Relaxed structures: amorphous SiO2/HfO2 with an oxide layer of 75% P and 25% Tl

Each slab has the added oxide between SiO2 below and HfO2 above. Learned potentials melted, quenched and relaxed it. DFT then relaxed only its middle, for up to 12 steps.

A slab (Hf24O112P6Si24Tl2), relaxed in r2SCAN:
168
Lattice="10.5 0 0 0 10.5 0 0 0 30" pbc="T T F"
O 7.79 6.24 5.24
O 10.41 6.859 5.23
O 4.939 6.402 5.292
O 6.233 4.165 5.465
O 9.533 4.225 5.57
O 2.525 7.428 5.615
O 0.733 9.463 5.601
O 2.498 0.951 5.78
Si 6.339 5.727 5.795
Si 9.263 5.832 5.823
O 10.414 1.648 5.887
O 7.831 2.153 5.862
O 5.089 1.95 6.024
Si 0.988 7.881 5.95
Si 1.001 0.464 6.228
Si 6.422 2.822 6.333
Si 9.294 2.764 6.296
Si 3.802 6.824 6.407
Si 3.625 1.691 6.692
O 2.949 3.075 7.178
O 3.467 5.588 7.44
O 6.349 5.993 7.402
O 9.305 6.053 7.447
O 4.55 7.909 7.372
O 0.857 7.606 7.553
O 0.977 0.293 7.834
O 1.061 4.887 7.79
O 3.947 0.714 7.925
O 9.174 3.035 7.92
O 6.599 3.22 7.92
O 7.126 8.416 7.877
Si 2.572 4.368 8.053
Si 5.906 7.375 8.107
Si 0.24 6.236 8.183
O 9.079 9.995 8.565
O 6.504 0.295 8.67
Si 7.905 3.385 8.897
Si 7.565 9.588 8.896
Si 4.973 0.548 9.128
Si 0.051 10.426 9.09
O 2.692 3.963 9.63
O 8.073 4.832 9.69
O 5.67 7.171 9.691
O 0.314 6.402 9.765
O 0.795 9.269 9.952
O 4.452 9.785 9.986
O 10.375 1.199 10.053
O 4.876 1.864 10.062
O 7.777 2.349 10.137
O 7.43 9.007 10.415
Si 6.431 7.838 10.969
Si 2.347 3.738 11.217
Si 8.144 5.298 11.271
Si 0.518 6.193 11.351
Si 1.159 9.128 11.524
Si 0.094 1.447 11.644
O 1.222 2.63 11.616
O 7.311 6.645 11.616
Si 4.198 9.559 11.572
Si 4.778 1.952 11.671
O 1.777 5.208 11.701
Si 7.735 2.512 11.759
O 9.648 5.51 11.832
O 2.734 8.958 11.81
O 3.742 3.204 11.952
O 0.584 7.679 12.033
O 5.337 8.474 11.994
O 7.603 4.075 12.159
O 0.568 10.477 12.239
O 4.193 0.542 12.264
O 9.151 1.885 12.284
O 6.285 1.974 12.28
O 7.52 9.888 13.616
O 1.143 1.739 14.497
Tl 9.24 8.184 14.486
P 6.93 0.026 14.817
O 7.291 1.516 15.064
Tl 3.685 1.967 15.136
O 5.433 10.297 15.119
P 0.581 1.221 15.776
O 0.225 10.183 15.82
O 5.531 7.594 16.032
O 1.399 7.788 16.07
O 7.552 9.896 16.186
O 9.854 2.01 16.287
O 3.401 6.302 16.515
O 1.699 1.188 16.893
O 3.564 9.69 16.899
Hf 8.056 1.363 16.996
P 1.953 6.737 17.001
P 4.893 6.652 17.015
Hf 5.52 9.513 17.141
O 1.136 5.48 17.206
O 5.611 5.335 17.261
Hf 1.715 9.643 17.261
O 8.105 6.32 17.392
O 6.049 0.982 17.721
O 7.816 2.942 18.256
O 2.062 7.546 18.332
O 4.698 7.48 18.3
O 7.028 8.436 18.346
P 8.162 7.425 18.41
O 8.994 0.518 18.567
Hf 7.078 4.728 18.692
O 9.43 8.184 18.748
O 3.146 4.878 18.85
O 9.453 4.683 18.98
Hf 1.036 4.523 19.067
O 1.282 2.594 19.196
O 5.288 3.39 19.162
O 5.227 9.77 19.332
O 1.68 9.928 19.321
Hf 5.558 1.208 19.69
O 7.741 6.573 19.749
P 4.306 4.468 19.764
O 5.321 5.633 19.984
Hf 8.96 2.441 20.104
Hf 5.514 7.987 20.205
Hf 8.918 9.899 20.219
O 0.716 6.177 20.317
Hf 1.733 8.006 20.323
Hf 1.783 1.193 20.449
O 3.718 1.216 20.398
O 7.438 1.124 20.513
O 7.676 4.074 20.709
O 10.208 0.938 20.765
Hf 9.283 5.605 20.822
O 3.633 8.363 20.892
O 7.234 8.877 20.941
O 10.428 3.821 20.98
O 3.63 3.915 20.981
O 0.043 8.812 20.987
O 1.921 2.237 22.543
O 5.419 2.236 22.543
O 8.92 2.237 22.544
O 1.918 7.487 22.544
O 5.42 7.487 22.546
O 8.92 7.487 22.546
O 1.923 4.762 22.736
O 5.42 4.761 22.739
O 8.921 4.76 22.742
O 1.921 10.012 22.739
O 5.423 10.011 22.738
O 8.92 10.011 22.743
Hf 0.172 3.648 23.027
Hf 3.671 3.647 23.028
Hf 7.169 3.648 23.028
Hf 0.171 8.897 23.03
Hf 3.671 8.899 23.028
Hf 7.17 8.898 23.032
Hf 1.922 0.984 24.126
Hf 5.421 0.982 24.126
Hf 8.92 0.983 24.128
Hf 1.922 6.232 24.126
Hf 5.42 6.232 24.128
Hf 8.922 6.232 24.128
O 0.171 2.274 24.497
O 3.67 2.276 24.499
O 7.167 2.275 24.498
O 0.171 7.522 24.501
O 3.667 7.526 24.498
O 7.17 7.525 24.504
O 0.174 5.083 24.552
O 3.671 5.085 24.555
O 7.169 5.086 24.552
O 0.171 10.335 24.553
O 3.672 10.336 24.552
O 7.17 10.335 24.557

A slab (Hf24O112P6Si24Tl2), relaxed in r2SCAN:
168
Lattice="10.5 0 0 0 10.5 0 0 0 30" pbc="T T F"
O 7.074 5.351 5.225
O 8.519 3.264 5.296
O 4.987 6.878 5.385
O 9.658 9.838 5.417
O 0.181 1.954 5.564
O 0.359 4.674 5.577
O 10.15 7.222 5.588
O 5.812 2.971 5.663
O 3.707 4.437 5.7
O 2.232 6.563 5.655
O 7.643 7.976 5.666
Si 7.146 3.866 5.894
Si 6.57 6.749 5.875
Si 9.993 3.36 5.988
Si 3.713 6.039 6.048
Si 9.18 8.419 6.092
Si 0.029 0.477 6.216
Si 0.732 6.16 6.157
O 3.584 1.677 6.308
Si 4.358 3.107 6.397
O 1.559 10.446 6.425
Si 2.772 0.63 7.267
O 7.267 3.893 7.518
O 6.54 6.491 7.464
O 9.819 3.483 7.599
O 9.779 0.637 7.661
O 3.912 6.239 7.652
O 9.44 8.628 7.711
O 0.684 6.24 7.787
O 3.672 9.899 7.868
O 4.418 3.445 7.967
O 2.139 1.494 8.495
Si 8.556 4.02 8.473
Si 5.299 6.483 8.476
Si 9.726 9.904 8.737
O 8.817 5.601 8.796
O 5.295 7.994 9.029
Si 10.287 6.218 9.131
Si 4.161 9.128 9.21
Si 4.458 3.951 9.477
O 5.429 5.274 9.555
O 0.607 10.2 9.638
O 8.449 9.997 9.729
O 8.339 3.108 9.788
Si 1.379 1.153 9.892
O 10.261 7.622 9.984
O 2.984 8.34 10.02
O 3.031 4.439 10.127
O 0.367 5.148 10.204
O 4.842 10.236 10.166
O 0.214 2.172 10.327
O 4.877 2.66 10.368
O 2.546 1.337 11.034
Si 9.277 2.526 10.981
Si 8.288 10.145 11.343
Si 3.912 2.098 11.566
Si 2.987 7.917 11.603
Si 10.388 7.886 11.618
O 8.637 1.209 11.693
Si 2.876 4.778 11.721
Si 5.17 10.051 11.747
Si 10.487 5.014 11.784
O 3.364 6.339 11.902
O 6.78 9.813 11.878
O 9.491 3.76 12.03
O 1.436 8.182 12.047
O 9.365 9.096 12.001
O 9.927 6.457 12.284
O 4.184 8.838 12.277
O 4.74 0.982 12.421
O 3.628 3.483 12.429
O 1.427 4.689 12.437
O 10.398 1.029 14.755
O 1.411 7.139 15.231
O 7.102 9.624 15.229
Tl 2.704 5.109 15.309
O 9.94 8.728 15.353
O 2.389 0.91 15.475
P 0.984 1.152 15.838
Hf 8.936 10.487 15.805
Tl 4.791 1.734 15.961
P 0.342 7.734 16.077
O 0.822 2.685 16.367
O 9.734 6.522 16.367
O 8.106 1.57 16.547
P 6.564 9.242 16.625
O 6.243 7.668 16.667
O 4.676 5.67 16.811
O 0.356 0.309 16.994
O 8.582 4.411 17.063
O 5.37 10.026 17.054
O 0.782 8.256 17.43
O 0.608 4.794 17.461
P 9.609 5.429 17.452
P 5.129 6.894 17.54
O 7.903 9.386 17.453
P 0.857 3.265 17.844
O 4.085 7.898 17.948
Hf 7.83 2.677 18.169
O 6.05 3.453 18.35
O 2.185 2.98 18.461
O 10.115 2.86 18.613
O 9.385 5.997 18.812
O 5.846 6.294 18.82
O 2.645 0.347 19.016
O 6.767 0.947 18.976
Hf 0.792 9.742 18.957
O 2.905 5.524 19.055
O 9.567 0.506 19.204
Hf 4.551 4.525 19.254
O 6.118 8.868 19.481
Hf 4.106 9.383 19.497
Hf 8.001 9.679 19.642
O 9.843 8.546 19.693
O 2.168 8.459 19.781
O 8.017 2.83 20.281
O 4.347 2.841 20.387
Hf 2.572 1.709 20.581
Hf 6.198 1.787 20.642
Hf 2.654 6.706 20.604
Hf 9.831 1.856 20.703
Hf 9.451 6.809 20.695
Hf 6.188 7.166 20.745
O 1.006 2.866 20.895
O 4.306 8.003 20.942
O 0.914 0.312 21.021
O 4.47 0.35 21.009
O 4.576 5.5 21.056
O 7.797 5.696 21.11
O 0.819 5.997 21.108
O 7.898 8.188 21.064
O 7.824 0.428 21.221
O 2.641 1.53 22.769
O 6.146 1.526 22.769
O 9.644 1.529 22.772
O 2.641 6.78 22.771
O 6.146 6.777 22.766
O 9.647 6.778 22.766
O 6.144 4.249 22.959
O 9.645 4.249 22.968
O 2.645 4.251 22.966
O 2.643 9.502 22.968
O 6.145 9.498 22.962
O 9.644 9.501 22.963
Hf 7.895 5.364 23.249
Hf 0.893 0.116 23.255
Hf 4.395 0.114 23.251
Hf 7.895 0.116 23.253
Hf 0.895 5.366 23.255
Hf 4.395 5.365 23.25
Hf 2.644 2.778 24.355
Hf 6.144 2.779 24.352
Hf 9.644 2.778 24.358
Hf 2.643 8.028 24.356
Hf 6.145 8.027 24.352
Hf 9.643 8.027 24.352
O 0.894 1.484 24.73
O 4.394 1.482 24.724
O 7.895 1.483 24.728
O 0.892 6.733 24.729
O 4.396 6.731 24.725
O 7.896 6.733 24.722
O 0.895 3.926 24.782
O 4.395 3.924 24.777
O 7.891 3.926 24.779
O 0.891 9.176 24.78
O 4.395 9.173 24.779
O 7.893 9.175 24.779

A slab (Hf24O112P6Si24Tl2), relaxed in r2SCAN:
168
Lattice="10.5 0 0 0 10.5 0 0 0 30" pbc="T T F"
O 1.726 0.815 5.252
O 8.563 4.352 5.306
O 8.873 7.211 5.386
O 9.904 9.843 5.373
O 4.494 1.259 5.451
O 7.326 1.817 5.576
O 9.898 2.016 5.61
O 2.766 3.223 5.633
Si 0.227 0.651 5.915
Si 2.967 1.622 5.944
O 5.592 3.574 5.857
O 6.58 5.995 5.915
Si 8.563 2.838 5.992
Si 8.208 5.837 5.962
Si 5.797 2.002 6.119
O 1.761 5.754 6.138
Si 9.53 8.482 6.201
Si 2.728 4.519 6.587
Si 5.654 4.928 6.723
O 4.114 5.325 6.848
O 0.451 7.987 6.755
Si 1.43 6.865 7.289
O 8.553 8.902 7.414
O 0.432 0.506 7.53
O 2.876 1.287 7.539
O 8.64 5.703 7.533
O 8.455 3.114 7.605
O 5.712 1.647 7.69
O 2.737 7.598 7.92
O 2.188 3.916 8.002
O 6.353 4.644 8.169
Si 7.969 4.474 8.379
Si 1.719 0.686 8.514
O 0.811 6.047 8.541
O 6.681 10.021 8.832
Si 8.082 9.222 8.912
Si 5.938 0.932 9.132
O 2.135 9.771 9.137
Si 1.643 4.825 9.218
Si 2.746 8.321 9.375
O 7.858 7.811 9.686
O 4.504 0.627 9.832
O 1.373 1.597 9.801
O 9.109 10.131 9.781
O 8.4 4.439 9.894
O 4.264 8.29 9.956
O 2.906 5.353 10.132
O 0.609 4.113 10.203
O 6.744 1.779 10.32
O 1.831 7.631 10.563
Si 7.776 7.601 11.293
Si 4.217 0.611 11.441
Si 1.349 1.257 11.396
Si 2.497 6.361 11.368
Si 9.353 10.083 11.379
Si 8.254 4.625 11.483
Si 4.741 8.202 11.518
O 0.334 0.04 11.695
O 6.242 7.7 11.73
Si 6.341 2.384 11.817
Si 0.609 4.094 11.825
O 8.25 6.18 11.823
O 2.7 0.568 11.852
O 6.868 3.903 11.894
O 8.851 8.648 11.919
O 4.769 2.056 11.95
O 4.794 9.731 12.08
O 8.485 0.673 12.205
O 1.178 2.635 12.236
O 3.744 7.051 12.178
O 9.55 4.069 12.268
O 1.474 5.438 12.262
O 6.79 1.794 13.301
P 7.824 0.685 13.642
O 7.33 9.914 14.147
Tl 10.44 7.591 14.239
O 8.947 1.349 14.535
O 1.222 9.627 14.877
O 0.804 5.025 14.984
O 10.386 2.802 15.796
P 8.927 2.134 15.942
O 3.55 9.662 15.888
O 7.836 3.106 16.019
P 1.995 9.691 16.142
P 0.487 4.207 16.159
Tl 4.529 6.13 16.439
O 9.5 7.379 16.617
O 6.486 0.602 16.93
O 1.695 0.44 17.014
O 9.755 4.851 17.029
O 9.091 1.122 17.069
O 1.732 8.445 17.064
O 1.612 3.972 17.16
Hf 4.985 9.905 17.261
O 5.934 8.182 17.39
P 9.793 6.334 17.599
O 4.064 1.344 17.699
O 5.21 3.796 17.709
O 0.685 6.339 18.309
P 4.613 2.587 18.409
Hf 7.573 0.867 18.48
O 8.746 6.352 18.779
O 3.463 9.496 18.782
Hf 2.117 1.002 18.922
O 3.135 6.256 18.887
O 8.475 9.522 18.899
O 8.262 2.806 19.036
O 6.121 6.077 19.04
Hf 1.884 8.056 19.041
O 3.296 2.988 19.128
Hf 6.881 8.011 19.13
Hf 1.855 4.526 19.194
O 5.795 2.151 19.327
O 5.986 10.03 19.317
O 0.755 2.39 19.436
Hf 6.674 4.204 19.424
O 0.862 9.987 19.462
O 0.146 4.645 20.278
O 0.283 7.787 20.377
Hf 9.6 2.842 20.485
Hf 4.406 6.115 20.532
Hf 9.679 9.57 20.483
O 5.454 7.909 20.579
Hf 4.369 9.658 20.613
O 5.313 4.389 20.741
Hf 9.602 6.26 20.729
O 3.056 0.73 20.769
O 8.856 0.938 20.816
O 8.189 4.556 20.895
O 2.724 4.828 20.933
O 8.254 7.93 20.91
O 2.956 8.075 20.882
O 1.142 2.736 22.511
O 6.392 2.736 22.517
O 1.14 6.238 22.512
O 6.39 6.239 22.517
O 1.139 9.736 22.512
O 6.388 9.737 22.518
O 3.671 2.737 22.71
O 8.919 2.738 22.714
O 3.669 6.237 22.711
O 8.917 6.24 22.715
O 3.667 9.737 22.712
O 8.917 9.738 22.715
Hf 2.557 0.988 22.995
Hf 7.806 0.988 23.003
Hf 2.558 4.485 22.996
Hf 7.807 4.488 23.001
Hf 2.555 7.987 22.996
Hf 7.804 7.989 23.004
Hf 5.143 2.736 24.101
Hf 10.395 2.737 24.099
Hf 5.14 6.236 24.101
Hf 10.393 6.238 24.099
Hf 5.139 9.737 24.102
Hf 10.393 9.737 24.099
O 1.188 0.988 24.466
O 3.995 0.988 24.524
O 6.437 0.987 24.474
O 9.248 0.988 24.527
O 1.189 4.485 24.466
O 3.996 4.487 24.525
O 6.437 4.486 24.471
O 9.249 4.49 24.526
O 1.188 7.988 24.469
O 3.995 7.987 24.523
O 6.436 7.987 24.476
O 9.248 7.989 24.528

A slab (Hf24O112P6Si24Tl2), relaxed in r2SCAN:
168
Lattice="10.5 0 0 0 10.5 0 0 0 30" pbc="T T F"
O 9.453 1.031 5.309
O 2.692 1.472 5.322
O 0.976 9.902 5.301
O 3.265 4.152 5.544
O 9.105 8.671 5.508
O 3.424 9.337 5.495
O 4.354 6.725 5.568
O 8.498 3.562 5.691
Si 9.963 10.041 5.821
O 0.69 3.065 5.94
Si 2.359 10.477 5.917
O 5.934 4.643 5.979
O 8.193 6.123 6.035
Si 9.647 2.476 6.104
Si 2.338 2.895 6.072
Si 4.397 5.188 6.183
Si 4.208 8.184 6.315
Si 7.524 4.675 6.419
Si 8.807 7.499 6.641
O 5.645 8.907 6.593
O 9.979 10.101 7.443
O 2.252 0.192 7.549
O 10.143 7.243 7.504
O 2.799 2.696 7.629
O 9.347 2.107 7.667
O 3.351 7.867 7.668
O 7.769 8.031 7.748
O 7.481 0.161 7.795
O 3.961 5.355 7.751
Si 6.704 9.219 7.778
O 7.533 4.379 8.006
Si 9.003 0.622 8.225
Si 2.952 1.328 8.493
Si 3.072 6.487 8.503
O 1.5 6.109 8.636
O 4.458 0.77 8.757
Si 0.357 7.269 8.967
O 5.938 9.161 9.216
O 1.095 8.675 9.408
Si 7.297 4.044 9.537
O 9.228 0.598 9.831
O 2.049 0.898 9.834
O 6.623 2.585 9.809
O 3.876 6.664 9.902
Si 4.849 10.149 9.87
O 6.229 5.158 10.009
O 8.789 4.033 10.193
O 9.835 6.829 10.157
O 3.536 9.328 10.283
Si 1.982 9.77 10.274
O 1.126 3.959 10.647
O 3.793 4.287 10.633
Si 4.818 5.591 10.667
O 5.388 0.536 11.102
Si 6.314 1.841 11.226
Si 10.058 3.854 11.194
Si 9.165 1.013 11.419
Si 2.485 3.968 11.487
O 10.047 2.335 11.736
Si 9.425 6.606 11.75
O 1.486 9.642 11.801
O 7.68 1.363 11.871
O 5.202 6.19 12.099
O 7.842 6.659 12.052
O 5.664 2.98 12.189
O 9.951 5.121 12.19
O 9.57 10.271 12.34
O 2.847 2.675 12.508
O 10.244 7.733 12.573
Si 0.24 9.253 12.747
O 2.479 4.913 12.896
Si 6.548 6.326 13.047
O 6.781 4.722 13.543
P 5.976 3.416 13.682
P 2.994 3.676 13.745
O 4.481 3.919 14.117
O 6.346 7.287 14.252
O 0.676 9.418 14.304
O 6.492 2.356 14.516
O 2.164 3.311 14.896
O 0.338 1.275 15.237
P 0.519 10.302 15.595
Tl 4.33 8.005 15.839
O 9.232 5.116 16.072
O 3.884 1.708 16.232
Tl 8.05 7.521 16.209
O 1.847 10.339 16.381
Hf 1.921 1.963 16.518
O 9.922 9.722 16.459
O 3.16 5.407 16.568
O 5.778 0.177 16.973
O 0.543 3.495 17.022
P 10.224 4.847 17.113
O 0.797 6.042 17.147
P 5.104 1.529 17.153
O 5.914 2.802 17.241
P 2.316 5.841 17.706
O 2.834 7.081 18.41
O 5.773 8.131 18.351
O 2.003 1.774 18.538
O 9.734 4.681 18.582
Hf 10.101 9.9 18.611
O 4.581 1.4 18.669
O 8.41 8.856 18.668
O 2.007 4.741 18.821
O 9.903 1.432 18.896
O 4.581 4.797 19.085
O 7.064 4.903 19.057
O 1.016 8.744 19.096
Hf 5.901 10.013 19.101
O 7.063 1.313 19.222
Hf 0.513 3.102 19.268
Hf 5.838 3.16 19.363
Hf 5.675 6.465 19.393
O 4.09 9.842 19.979
Hf 2.553 8.289 20.34
Hf 3.071 1.238 20.377
Hf 8.503 1.432 20.548
Hf 8.469 4.977 20.504
Hf 3.156 4.932 20.574
O 9.502 6.631 20.551
Hf 8.486 8.31 20.623
O 9.5 10.102 20.64
O 4.278 2.916 20.692
O 9.567 3.22 20.686
O 4.219 6.758 20.675
O 1.742 3.065 20.878
O 6.982 6.697 20.923
O 6.856 9.814 20.886
O 7.06 3.145 20.998
O 1.769 6.507 21
O 1.848 10.222 21.016
O 2.885 1.349 22.617
O 8.136 1.348 22.619
O 2.884 4.843 22.615
O 8.134 4.845 22.62
O 2.883 8.348 22.613
O 8.132 8.346 22.618
O 5.607 1.344 22.807
O 0.357 1.351 22.813
O 0.355 4.847 22.811
O 5.606 4.841 22.812
O 0.355 8.348 22.813
O 5.605 8.342 22.809
Hf 1.474 3.099 23.101
Hf 6.724 3.093 23.1
Hf 1.469 6.597 23.097
Hf 6.72 6.593 23.101
Hf 1.471 10.099 23.099
Hf 6.722 10.094 23.1
Hf 4.139 1.343 24.201
Hf 9.387 1.348 24.204
Hf 4.136 4.84 24.201
Hf 9.387 4.845 24.204
Hf 4.133 8.342 24.198
Hf 9.384 8.346 24.203
O 0.036 3.099 24.63
O 2.844 3.097 24.576
O 5.286 3.089 24.626
O 8.093 3.096 24.577
O 0.031 6.595 24.626
O 2.839 6.598 24.568
O 5.28 6.591 24.624
O 8.089 6.599 24.575
O 0.032 10.098 24.625
O 2.841 10.094 24.572
O 5.283 10.093 24.622
O 8.09 10.097 24.575

A slab (Hf24O112P6Si24Tl2), relaxed in r2SCAN:
168
Lattice="10.5 0 0 0 10.5 0 0 0 30" pbc="T T F"
O 9.097 1.572 5.201
O 8.231 4.339 5.289
O 7.171 6.848 5.291
O 8.261 9.441 5.346
O 0.413 10.182 5.59
Si 9.341 0.075 5.852
O 3.192 10.084 5.942
Si 8.939 3.014 5.992
O 5.529 4.785 5.961
Si 7.1 5.345 5.971
Si 7.196 8.347 5.978
O 5.653 8.899 5.996
O 5.599 0.946 6.175
O 2.897 3.779 6.414
O 10.487 3.394 6.503
Si 4.717 10.113 6.561
Si 1.708 10.411 6.573
O 1.726 1.472 7.012
O 7.702 2.66 7.016
Si 4.393 4.19 7.019
Si 1.526 3.075 7.077
Si 6.295 1.896 7.313
O 9.164 0.213 7.469
O 7.541 5.536 7.531
O 7.702 8.119 7.508
O 5.116 2.912 7.715
O 1.435 9.415 7.83
O 4.487 10.1 8.171
O 4.138 5.215 8.252
O 6.744 0.899 8.505
Si 7.386 6.855 8.474
O 1.603 3.578 8.611
Si 8.28 0.438 8.79
O 5.848 6.997 8.973
Si 1.7 9.194 9.402
Si 4.802 5.769 9.608
O 8.531 6.54 9.56
O 1.774 7.598 9.577
O 8.084 9.584 9.677
O 8.934 1.539 9.828
Si 4.456 10.499 9.766
Si 1.258 4.038 10.125
O 3.003 9.861 10.091
O 4.411 1.584 10.193
O 10.145 4.383 10.293
O 0.489 9.71 10.335
O 4.764 4.285 10.422
O 4.03 6.773 10.592
O 5.625 9.761 10.615
Si 9.083 5.573 10.735
O 2.233 2.941 10.84
O 1.878 5.37 10.758
Si 2.45 6.836 10.821
Si 3.88 2.957 10.92
Si 7.178 9.61 11.037
Si 8.89 1.466 11.475
O 7.758 4.971 11.479
O 9.738 6.617 11.789
O 7.682 0.435 11.85
O 7.576 8.299 11.913
Si 0.453 10.054 11.919
O 10.345 1.021 12.021
O 2.118 7.567 12.234
O 8.686 2.802 12.308
O 4.052 2.881 12.543
Si 8.977 7.806 12.613
O 1.926 10.007 12.625
O 9.993 9.04 12.704
Si 7.737 3.991 12.788
O 4.185 8.874 12.997
O 6.315 3.32 13.12
P 2.732 8.738 13.089
O 4.678 5.21 13.506
P 4.857 3.744 13.589
O 8.238 4.716 14.122
O 8.694 7.262 14.102
Tl 5.578 0.455 14.461
O 2.189 8.389 14.51
O 0.136 5.517 14.794
O 4.609 3.082 14.935
Si 9.053 5.883 14.876
O 2.292 4.395 15.331
Tl 5.144 7.123 15.307
O 3.146 0.058 15.497
P 2.336 9.367 15.844
O 7.144 1.563 16.016
P 0.976 4.833 15.956
O 0.87 9.617 16.179
O 8.66 5.999 16.428
O 0.201 3.625 16.451
Hf 3.669 3.702 16.761
O 2.973 8.406 16.84
O 1.196 5.913 17.011
O 8.693 8.421 17.061
O 9.194 0.816 17.338
P 7.888 1.711 17.281
O 3.894 5.538 17.354
O 8.527 3.047 17.627
P 8.285 7.04 17.573
O 5.43 3.456 17.654
O 6.777 6.824 17.721
Hf 10.24 9.651 17.876
O 2.262 3.227 18.134
Hf 0.028 2.54 18.26
Hf 2.505 6.931 18.275
O 7.028 1.171 18.528
O 0.942 0.66 18.67
O 0.811 8.115 18.687
O 9.006 6.71 18.859
Hf 5.633 5.507 18.967
O 4.418 7.274 18.953
Hf 5.415 2.441 19.389
O 0.169 4.104 19.426
O 3.864 1.348 19.473
O 7.243 4.434 19.535
O 9.109 9.484 19.695
O 4.331 4.122 19.925
O 2.059 5.996 20.005
O 9.227 2.12 20.094
Hf 2.312 4.011 20.08
Hf 2.272 0.417 20.306
Hf 7.968 0.593 20.405
Hf 10.177 7.806 20.396
O 3.49 9.363 20.378
Hf 8.92 4.281 20.515
Hf 4.974 8.178 20.615
O 5.932 6.294 20.793
O 6.459 9.511 20.822
O 6.598 2.111 20.932
O 1.56 2.332 20.886
O 0.937 9.378 20.959
O 9.81 5.972 21.126
O 2.624 0.678 22.498
O 7.876 0.686 22.505
O 2.626 4.182 22.499
O 7.876 4.176 22.505
O 2.625 7.68 22.503
O 7.875 7.681 22.504
O 0.097 0.68 22.694
O 5.348 0.682 22.694
O 0.098 4.182 22.696
O 5.348 4.18 22.698
O 0.097 7.681 22.697
O 5.349 7.68 22.698
Hf 1.212 2.431 22.98
Hf 6.465 2.431 22.99
Hf 1.213 5.932 22.986
Hf 6.462 5.929 22.988
Hf 1.213 9.431 22.984
Hf 6.463 9.432 22.985
Hf 3.876 0.679 24.083
Hf 9.128 0.68 24.088
Hf 3.876 4.178 24.086
Hf 9.128 4.179 24.089
Hf 3.877 7.679 24.087
Hf 9.127 7.68 24.088
O 2.582 2.431 24.453
O 5.024 2.428 24.512
O 7.833 2.433 24.468
O 10.276 2.429 24.509
O 2.582 5.931 24.461
O 5.024 5.929 24.512
O 7.833 5.932 24.46
O 10.275 5.93 24.512
O 2.582 9.434 24.458
O 5.023 9.43 24.509
O 7.833 9.434 24.458
O 10.275 9.431 24.512
